Relaxed structures: In0.9375Ga0.0625As/In0.25Al0.75As on AlAs0.375Sb0.625(001)

Each layer is strained to the substrate's lattice, and an alloy is one quasirandom cell.

A superlattice of the two layers (Al17As48GaIn30), relaxed in r2SCAN:
96
Lattice="8.4527 0 0 0 8.4527 0 0 0 35.0787" pbc="T T T"
In 4.255 0.006 0.829
In 8.423 0.006 0.814
In 8.421 4.221 0.82
In 4.256 4.221 0.869
As 2.109 0.016 2.339
As 6.344 0.007 2.398
As 2.1 4.212 2.354
As 6.353 4.22 2.416
In 2.109 2.11 3.933
In 6.344 2.109 3.944
In 2.109 6.343 3.883
In 6.344 6.344 3.924
As 0.01 6.342 5.446
As 4.216 6.341 5.438
As 4.235 2.113 5.487
As 8.445 2.112 5.494
In 4.246 4.249 7.01
In 8.434 4.249 7.012
In 4.246 8.431 7.009
In 8.434 8.431 7.013
As 2.113 0 8.513
As 2.114 4.227 8.517
As 6.34 4.327 8.603
As 6.341 8.353 8.599
In 2.111 2.111 10.045
In 6.343 2.111 10.044
In 2.111 6.343 10.044
Ga 6.342 6.343 10.044
As 8.356 6.344 11.49
As 4.324 6.351 11.477
As 0.002 2.11 11.586
As 4.225 2.103 11.573
In 4.241 4.253 13.05
In 8.439 4.253 13.082
In 4.242 8.427 13.09
In 8.438 8.427 13.098
As 2.132 4.25 14.6
As 6.321 4.231 14.614
As 2.117 8.431 14.64
As 6.337 8.448 14.656
In 2.14 2.133 16.161
In 6.316 2.132 16.163
In 2.141 6.322 16.201
In 6.316 6.321 16.174
As 8.445 2.218 17.674
As 8.436 6.234 17.696
As 4.239 2.114 17.77
As 4.248 6.34 17.793
Al 4.262 0.006 19.104
In 8.409 0.005 19.094
Al 4.258 4.22 19.1
Al 8.417 4.22 19.096
As 2.111 4.222 20.347
As 2.209 0.004 20.432
As 6.336 4.215 20.515
As 6.239 0.012 20.6
In 2.127 2.134 21.929
Al 6.322 2.128 21.932
In 2.128 6.319 21.918
Al 6.323 6.325 21.888
As 8.336 6.339 23.322
As 4.324 2.121 23.392
As 8.354 2.113 23.363
As 4.344 6.329 23.351
Al 4.271 4.243 24.673
Al 8.401 4.243 24.666
Al 4.274 8.433 24.679
Al 8.404 8.435 24.67
As 2.119 4.324 25.91
As 2.111 8.354 25.935
As 6.327 4.227 26.048
As 6.342 8.451 26.074
In 2.135 2.126 27.375
Al 6.326 2.128 27.384
Al 2.129 6.323 27.364
Al 6.327 6.324 27.38
As 8.445 6.241 28.667
As 4.241 6.339 28.748
As 4.341 2.112 28.84
As 8.346 2.209 28.759
Al 4.274 4.245 30.125
Al 8.402 4.247 30.126
Al 4.279 8.432 30.132
In 8.394 8.428 30.137
As 2.113 4.228 31.345
As 2.214 8.452 31.44
As 6.335 4.249 31.558
As 6.232 8.434 31.654
In 2.131 2.14 32.926
Al 6.319 2.134 32.933
In 2.132 6.315 32.931
Al 6.319 6.321 32.967
As 8.352 2.116 34.325
As 8.361 6.337 34.344
As 4.326 2.134 34.37
As 4.318 6.319 34.391
